Relaxed surfaces of Sc7Zr11B34HgBi (P3m1)

Miller indices refer to the conventional cell with roughly a = 3.2 Å, c = 67.2 Å. A slab's termination, or an adsorbate's site, needn't be the most stable one. Unless it was free, the lattice is the bulk crystal's, which may come from another functional.

A (10-10) slab (136 B, 4 Bi, 4 Hg, 28 Sc and 44 Zr atoms), relaxed in PBEsol with the first 108 atoms held:
216
Lattice="3.1537 0 0 0 67.2636 0 0 0 26.8351" pbc="T T F"
B 1.577 4.18 11.142
B 1.577 7.712 11.142
B 1.577 11.222 11.142
B 1.577 14.69 11.142
B 1.577 18.203 11.142
B 1.577 21.713 11.142
B 1.577 25.184 11.142
B 1.577 28.703 11.142
B 1.577 32.175 11.142
B 1.577 35.685 11.142
B 1.577 39.198 11.142
B 1.577 42.665 11.142
B 1.577 46.176 11.142
B 1.577 49.688 11.142
B 1.577 53.155 11.142
B 1.577 56.664 11.142
B 1.577 60.194 11.142
Sc 0 2.543 12.052
Zr 0 5.959 12.052
Zr 0 9.459 12.052
Sc 0 12.958 12.052
Zr 0 16.455 12.052
Zr 0 19.949 12.052
Sc 0 23.454 12.052
Zr 0 26.943 12.052
Sc 0 30.434 12.052
Zr 0 33.94 12.052
Zr 0 37.432 12.052
Sc 0 40.93 12.052
Zr 0 44.431 12.052
Zr 0 47.922 12.052
Sc 0 51.419 12.052
Zr 0 54.919 12.052
Zr 0 58.416 12.052
Sc 0 61.831 12.052
B 1.577 4.192 12.962
B 1.577 7.714 12.962
B 1.577 11.223 12.962
B 1.577 14.69 12.962
B 1.577 18.203 12.962
B 1.577 21.713 12.962
B 1.577 25.184 12.962
B 1.577 28.704 12.962
B 1.577 32.175 12.962
B 1.577 35.685 12.962
B 1.577 39.198 12.962
B 1.577 42.665 12.962
B 1.577 46.176 12.962
B 1.577 49.688 12.962
B 1.577 53.155 12.962
B 1.577 56.664 12.962
B 1.577 60.188 12.962
Hg 1.577 64.218 12.962
Bi 1.577 67.246 12.962
B 0 4.18 13.873
B 0 7.712 13.873
B 0 11.222 13.873
B 0 14.69 13.873
B 0 18.203 13.873
B 0 21.713 13.873
B 0 25.184 13.873
B 0 28.703 13.873
B 0 32.175 13.873
B 0 35.685 13.873
B 0 39.198 13.873
B 0 42.665 13.873
B 0 46.176 13.873
B 0 49.688 13.873
B 0 53.155 13.873
B 0 56.664 13.873
B 0 60.194 13.873
Sc 1.577 2.543 14.783
Zr 1.577 5.959 14.783
Zr 1.577 9.459 14.783
Sc 1.577 12.958 14.783
Zr 1.577 16.455 14.783
Zr 1.577 19.949 14.783
Sc 1.577 23.454 14.783
Zr 1.577 26.943 14.783
Sc 1.577 30.434 14.783
Zr 1.577 33.94 14.783
Zr 1.577 37.432 14.783
Sc 1.577 40.93 14.783
Zr 1.577 44.431 14.783
Zr 1.577 47.922 14.783
Sc 1.577 51.419 14.783
Zr 1.577 54.919 14.783
Zr 1.577 58.416 14.783
Sc 1.577 61.831 14.783
B 0 4.192 15.694
B 0 7.714 15.694
B 0 11.223 15.694
B 0 14.69 15.694
B 0 18.203 15.694
B 0 21.713 15.694
B 0 25.184 15.694
B 0 28.704 15.694
B 0 32.175 15.694
B 0 35.685 15.694
B 0 39.198 15.694
B 0 42.665 15.694
B 0 46.176 15.694
B 0 49.688 15.694
B 0 53.155 15.694
B 0 56.664 15.694
B 0 60.188 15.694
Hg 0 64.218 15.694
Bi 0 67.246 15.694
B 1.577 7.712 7.812
B 1.577 18.152 7.821
B 1.577 35.632 7.82
B 1.577 46.128 7.823
B 1.577 4.14 7.853
B 1.577 11.288 7.855
B 1.577 21.77 7.859
B 1.577 28.705 7.88
B 1.577 39.248 7.858
B 1.577 49.746 7.86
B 1.577 60.168 7.866
B 0 7.715 8.349
B 0 18.134 8.344
B 0 35.614 8.344
B 0 46.108 8.345
B 0 4.12 8.365
B 0 11.3 8.365
B 0 21.779 8.365
B 0 28.699 8.366
B 0 39.259 8.365
B 0 49.755 8.367
B 0 60.159 8.372
Zr 1.577 5.935 9.324
Zr 1.577 9.482 9.326
Zr 1.577 19.941 9.315
Zr 1.577 37.419 9.316
Zr 1.577 47.917 9.316
Sc 1.577 61.874 9.337
Sc 1.577 2.432 9.352
Sc 1.577 13.044 9.375
Zr 1.577 16.405 9.368
Sc 1.577 23.534 9.375
Zr 1.577 26.908 9.369
Sc 1.577 30.489 9.37
Zr 1.577 33.882 9.366
Sc 1.577 41.011 9.375
Zr 1.577 44.377 9.367
Sc 1.577 51.51 9.371
Zr 1.577 54.909 9.412
Zr 1.577 58.373 9.35
Bi 0 67.183 9.762
Hg 0 64.255 10.13
B 0 4.146 10.235
B 0 7.712 10.232
B 0 11.266 10.241
B 0 18.173 10.228
B 0 21.749 10.238
B 0 28.713 10.24
B 0 35.653 10.228
B 0 39.23 10.236
B 0 46.146 10.227
B 0 49.723 10.237
B 0 60.181 10.231
B 0 14.696 10.294
B 0 25.192 10.29
B 0 32.174 10.289
B 0 42.667 10.293
B 0 53.195 10.277
B 0 56.633 10.26
B 1.577 4.195 16.58
B 1.577 7.707 16.583
B 1.577 11.175 16.567
B 1.577 14.681 16.6
B 1.577 18.233 16.577
B 1.577 21.676 16.562
B 1.577 25.173 16.596
B 1.577 28.701 16.551
B 1.577 32.169 16.599
B 1.577 35.719 16.576
B 1.577 39.163 16.564
B 1.577 42.658 16.599
B 1.577 46.205 16.576
B 1.577 49.646 16.559
B 1.577 53.121 16.596
B 1.577 56.7 16.61
B 1.577 60.238 16.567
Zr 0 5.973 17.434
Zr 0 9.448 17.434
Zr 0 19.959 17.424
Zr 0 37.443 17.423
Zr 0 47.929 17.423
Sc 0 12.895 17.475
Zr 0 16.49 17.481
Sc 0 23.393 17.469
Zr 0 26.979 17.466
Sc 0 30.384 17.467
Zr 0 33.979 17.481
Sc 0 40.874 17.472
Zr 0 44.463 17.481
Sc 0 51.335 17.464
Zr 0 54.924 17.521
Zr 0 58.469 17.469
Sc 0 61.839 17.513
Sc 0 2.592 17.577
B 1.577 14.691 18.464
B 1.577 25.184 18.468
B 1.577 32.18 18.465
B 1.577 42.667 18.465
B 1.577 53.089 18.47
B 1.577 56.74 18.488
Hg 1.577 64.311 18.486
Bi 1.577 0.219 18.845
B 0 14.683 18.957
B 0 25.18 18.955
B 0 32.171 18.957
B 0 42.657 18.959
B 0 53.098 18.978
B 0 56.719 19.011

A (10-12) slab (136 B, 4 Bi, 4 Hg, 28 Sc and 44 Zr atoms), relaxed in PBEsol with the first 135 atoms held:
216
Lattice="3.1537 0 0 0 67.485 0 0 0 30.4744" pbc="T T F"
Sc 1.577 40.575 11.719
Zr 0 8.986 11.894
B 0 31.775 11.918
B 1.577 21.273 11.979
Zr 1.577 44.064 12.003
Sc 0 12.474 12.178
B 0 35.274 12.202
B 1.577 24.733 12.26
Zr 1.577 47.544 12.285
B 1.577 3.662 12.375
B 0 59.85 12.371
Zr 0 15.959 12.461
B 1.577 28.241 12.545
B 0 38.775 12.487
Sc 1.577 51.03 12.568
B 1.577 7.172 12.66
Zr 0 19.441 12.743
B 1.577 31.701 12.826
B 0 42.23 12.767
B 1.577 10.67 12.944
Zr 1.577 54.518 12.852
Sc 0 22.935 13.027
B 1.577 35.2 13.11
B 0 45.729 13.051
Zr 1.577 58.004 13.135
B 1.577 14.126 13.225
B 0 3.577 13.282
Zr 0 26.412 13.309
B 0 49.23 13.336
B 1.577 38.701 13.394
Sc 1.577 61.407 13.411
B 1.577 17.627 13.509
B 0 7.097 13.568
Sc 0 29.892 13.592
B 0 52.686 13.616
B 1.577 42.156 13.675
B 1.577 21.126 13.794
B 0 10.595 13.852
Zr 0 33.386 13.876
B 0 56.183 13.9
B 1.577 45.656 13.959
Sc 1.577 1.872 14.057
B 0 14.052 14.133
B 1.577 24.585 14.074
Zr 0 36.867 14.158
B 1.577 49.157 14.243
B 0 59.696 14.186
Zr 1.577 5.276 14.333
B 0 17.554 14.417
B 1.577 28.094 14.359
Sc 0 40.354 14.442
B 1.577 52.612 14.524
Hg 0 63.713 14.512
Zr 1.577 8.765 14.616
B 1.577 31.554 14.64
B 0 21.052 14.701
Zr 0 43.843 14.725
B 1.577 56.11 14.808
Bi 0 66.73 14.757
Sc 1.577 12.253 14.9
B 1.577 35.052 14.925
B 0 24.512 14.982
Zr 0 47.323 15.008
B 0 3.441 15.098
B 1.577 59.629 15.094
Zr 1.577 15.738 15.183
B 1.577 38.554 15.209
B 0 28.02 15.267
Sc 0 50.809 15.291
B 0 6.951 15.383
Zr 1.577 19.22 15.466
B 0 31.48 15.548
B 1.577 42.009 15.489
Zr 0 54.297 15.574
B 0 10.449 15.667
Sc 1.577 22.714 15.749
B 0 34.979 15.832
B 1.577 45.508 15.774
B 0 13.905 15.947
Zr 0 57.782 15.857
B 1.577 3.356 16.004
Zr 1.577 26.191 16.032
B 0 38.48 16.116
B 1.577 49.009 16.058
Sc 0 61.186 16.133
B 0 17.406 16.232
B 1.577 6.876 16.29
Sc 1.577 29.671 16.314
B 1.577 52.465 16.339
B 0 41.935 16.397
B 0 20.904 16.516
B 1.577 10.374 16.574
Zr 1.577 33.165 16.598
B 1.577 55.962 16.623
B 0 45.435 16.681
Sc 0 1.651 16.779
B 0 24.364 16.797
B 1.577 13.831 16.855
Zr 1.577 36.646 16.881
B 1.577 59.475 16.908
B 0 48.935 16.965
Zr 0 5.055 17.055
B 1.577 17.333 17.139
B 0 27.873 17.082
Sc 1.577 40.133 17.164
B 0 52.391 17.246
Hg 1.577 63.492 17.234
Zr 0 8.544 17.339
B 1.577 20.831 17.423
B 0 31.332 17.363
Zr 1.577 43.622 17.447
B 0 55.889 17.53
Bi 1.577 66.509 17.479
Sc 0 12.032 17.622
B 0 34.831 17.647
B 1.577 24.29 17.704
Zr 1.577 47.102 17.73
B 1.577 3.22 17.82
B 0 59.407 17.816
Zr 0 15.517 17.905
B 0 38.333 17.931
B 1.577 27.799 17.989
Sc 1.577 50.588 18.013
B 1.577 6.73 18.105
Zr 0 18.999 18.188
B 0 41.788 18.212
B 1.577 31.259 18.27
Zr 1.577 54.075 18.296
Sc 0 22.492 18.471
B 0 45.287 18.496
B 1.577 34.758 18.554
Zr 1.577 57.561 18.579
B 0 3.135 18.726
B 1.577 13.684 18.67
Zr 0 25.97 18.754
B 1.577 11.066 7.879
B 0 11.02 8.352
B 1.577 21.537 8.728
Zr 1.577 9.099 9.194
B 0 21.49 9.217
B 1.577 28.498 9.289
Sc 1.577 12.741 9.504
Zr 1.577 16.161 9.823
B 0 28.454 9.775
B 0 7.461 10.035
Zr 1.577 19.615 10.053
B 1.577 38.925 10.105
B 0 10.878 10.219
Sc 1.577 23.199 10.355
B 0 14.379 10.549
Zr 1.577 26.591 10.633
B 0 38.89 10.611
B 1.577 45.929 10.623
B 1.577 7.271 10.806
B 0 17.807 10.809
Sc 1.577 30.158 10.914
B 1.577 49.419 10.927
B 1.577 10.797 11.115
B 0 21.352 11.077
Zr 1.577 33.587 11.241
B 0 45.849 11.154
B 1.577 14.297 11.419
B 0 24.803 11.406
Zr 1.577 37.043 11.462
B 0 49.404 11.454
Zr 0 5.434 11.616
B 0 28.318 11.646
B 1.577 17.752 11.689
B 1.577 59.879 11.81
B 1.577 38.264 18.782
B 0 48.753 18.764
B 0 6.522 18.923
Sc 1.577 60.997 18.863
B 1.577 17.213 19.037
Sc 0 29.381 18.983
B 1.577 41.71 19.114
B 0 52.222 19.063
B 0 13.651 19.237
Zr 0 32.956 19.33
B 1.577 45.247 19.377
B 0 55.767 19.371
Sc 1.577 1.362 19.489
B 0 17.132 19.568
B 1.577 24.149 19.598
Zr 0 36.48 19.558
B 1.577 48.668 19.634
B 0 59.282 19.633
Zr 1.577 4.855 19.773
Sc 0 39.864 19.836
B 1.577 52.131 19.958
Hg 0 63.293 19.952
B 0 24.105 20.106
B 1.577 31.053 20.131
Zr 0 43.443 20.139
B 1.577 55.713 20.274
B 1.577 34.675 20.44
Zr 0 46.888 20.362
B 0 2.984 20.529
B 1.577 59.251 20.508
B 0 31.018 20.638
Bi 0 66.279 20.608
Sc 0 50.274 20.671
B 0 34.619 20.962
B 1.577 41.57 20.975
Zr 0 53.86 21.027
B 1.577 2.802 21.288
Zr 0 57.415 21.265
B 0 41.523 21.465
Sc 0 60.785 21.573
B 1.577 51.947 21.819
B 1.577 55.599 22.143
B 0 51.913 22.323
Sc 0 1.498 22.412
B 0 55.536 22.657
Hg 1.577 63.226 22.786
Bi 1.577 66.472 23.639
